Relaxed point defects in VTa4Si3 (I4/mcm)

Each is one defect in a periodic cell, named by the atoms that it adds and removes. Nearby atoms may have rearranged, and its site needn't be the most stable one. Unless it was free, the lattice is the bulk crystal's, which may come from another functional.

Cu in place of one Ta atom (CuSi18Ta23V6), relaxed in PBEsol:
48
Lattice="0 9.8634 0 -9.8634 0 0 4.9317 -4.9317 7.3752" pbc="T T T"
Ta -2.168 0.764 0
Si -6.491 1.531 0
Cu -9.171 2.241 0
Ta -4.126 2.765 0
Si -1.515 3.359 0
Ta -7.119 4.115 0
Ta -2.752 5.69 0
Si -8.309 6.468 0
Ta -5.723 7.088 0
Ta -0.763 7.699 0
Si -3.368 8.293 0
Ta -7.683 9.039 0
V -4.916 -0.009 1.228
Si 0.018 0.035 1.219
Si -4.939 4.926 1.221
V -0.005 4.941 1.236
Ta -7.693 0.796 2.426
Ta -5.71 2.751 2.424
Ta -7.113 5.699 2.449
Ta -4.166 7.111 2.448
Si -6.504 -1.551 2.47
Ta -2.168 -0.782 2.453
Si -3.362 1.555 2.472
Ta -0.755 2.188 2.453
Si 1.567 3.379 2.539
Ta -2.749 4.155 2.46
Si -1.57 6.492 2.458
Ta 0.756 7.687 2.46
V -4.934 0.012 3.675
Si 0 -0.003 3.686
Si -4.932 4.928 3.689
V -0.003 4.944 3.7
Si -3.364 -1.553 4.836
Ta -5.686 -2.744 4.923
Ta 2.182 -0.776 4.915
Ta -2.182 0.767 4.926
Si -6.502 1.56 4.917
Ta 0.765 2.179 4.927
Ta -4.176 2.755 4.915
Si -1.572 3.381 4.905
Ta 2.763 4.149 4.922
Ta -2.762 5.728 4.949
Si 1.57 6.486 4.903
Ta -0.778 -2.18 4.951
V -4.937 0.009 6.14
V 0.015 4.922 6.147
Si -0.008 -0.006 6.154
Si -4.913 4.966 6.156

Cu in place of one V atom (CuSi18Ta24V5), relaxed in PBEsol:
48
Lattice="0 9.8634 0 -9.8634 0 0 4.9317 -4.9317 7.3752" pbc="T T T"
Si -6.478 1.546 0.005
Si -3.386 8.317 0.005
V -4.932 0 1.229
Si 0 0 1.229
Si -4.932 4.932 1.229
Cu 0 4.932 1.229
Si -6.478 -1.546 2.453
Ta -2.172 -0.783 2.461
Ta -7.691 0.783 2.461
Si -3.386 1.546 2.453
Ta -0.801 2.15 2.463
Ta -5.714 2.76 2.461
Si 1.541 3.391 2.472
Ta -2.781 4.131 2.463
Ta -7.082 5.732 2.463
Si -1.541 6.472 2.472
Ta -4.149 7.104 2.461
Ta 0.801 7.713 2.463
V -4.932 0 3.713
Si 0 0 3.685
Si -4.932 4.932 3.685
V 0 4.932 3.752
Ta -5.703 -2.759 4.921
Ta -0.772 -2.173 4.913
Si -3.365 -1.567 4.918
Ta 2.173 -0.772 4.921
Ta -2.173 0.772 4.921
Si -6.498 1.567 4.918
Ta 0.772 2.173 4.913
Ta -4.16 2.759 4.921
Si -1.567 3.365 4.915
Ta 2.759 4.16 4.913
Ta -2.759 5.703 4.913
Si 1.567 6.498 4.915
V -4.932 0 6.082
Si 0 0 6.149
Si -4.932 4.932 6.149
V 0 4.932 6.121
Ta 2.76 -4.149 7.372
Ta -4.131 -2.781 7.371
Ta 0.783 -2.172 7.372
Si 3.391 -1.541 7.362
Ta -2.15 -0.801 7.371
Ta 2.15 0.801 7.371
Si -3.391 1.541 7.362
Ta -0.783 2.172 7.372
Ta 4.131 2.781 7.371
Ta -2.76 4.149 7.372

Cu in place of one Si atom (CuSi17Ta24V6), relaxed in PBEsol:
48
Lattice="0 9.8634 0 -9.8634 0 0 4.9317 -4.9317 7.3752" pbc="T T T"
Si -6.494 1.554 0.005
Si -1.554 3.37 0.005
Si -8.309 6.494 0.005
Si -3.37 8.309 0.005
V -4.932 0 1.229
Cu 0 0 1.229
Si -4.932 4.932 1.229
V 0 4.932 1.229
Si -6.494 -1.554 2.453
Ta -2.192 -0.78 2.46
Ta -7.672 0.78 2.46
Si -3.37 1.554 2.453
Ta -0.78 2.192 2.46
Ta -5.699 2.764 2.461
Si 1.554 3.37 2.453
Ta -2.764 4.164 2.461
Ta -7.1 5.699 2.461
Si -1.554 6.494 2.453
Ta -4.164 7.1 2.461
Ta 0.78 7.672 2.46
Si 0 0 3.627
V -4.932 0 3.683
Si -4.932 4.932 3.709
V 0 4.932 3.683
Ta -5.707 -2.764 4.918
Ta -0.775 -2.168 4.915
Si -3.378 -1.554 4.917
Ta 2.168 -0.775 4.915
Ta -2.168 0.775 4.915
Si -6.486 1.554 4.917
Ta 0.775 2.168 4.915
Ta -4.157 2.764 4.918
Si -1.554 3.378 4.917
Ta 2.764 4.157 4.918
Ta -2.764 5.707 4.918
Si 1.554 6.486 4.917
Si 0 0 6.125
V -4.932 0 6.15
Si -4.932 4.932 6.207
V 0 4.932 6.15
Ta 2.74 -4.152 7.373
Ta -4.152 -2.74 7.373
Ta 0.767 -2.168 7.372
Ta -2.168 -0.767 7.372
Ta 2.168 0.767 7.372
Ta -0.767 2.168 7.372
Ta 4.152 2.74 7.373
Ta -2.74 4.152 7.373
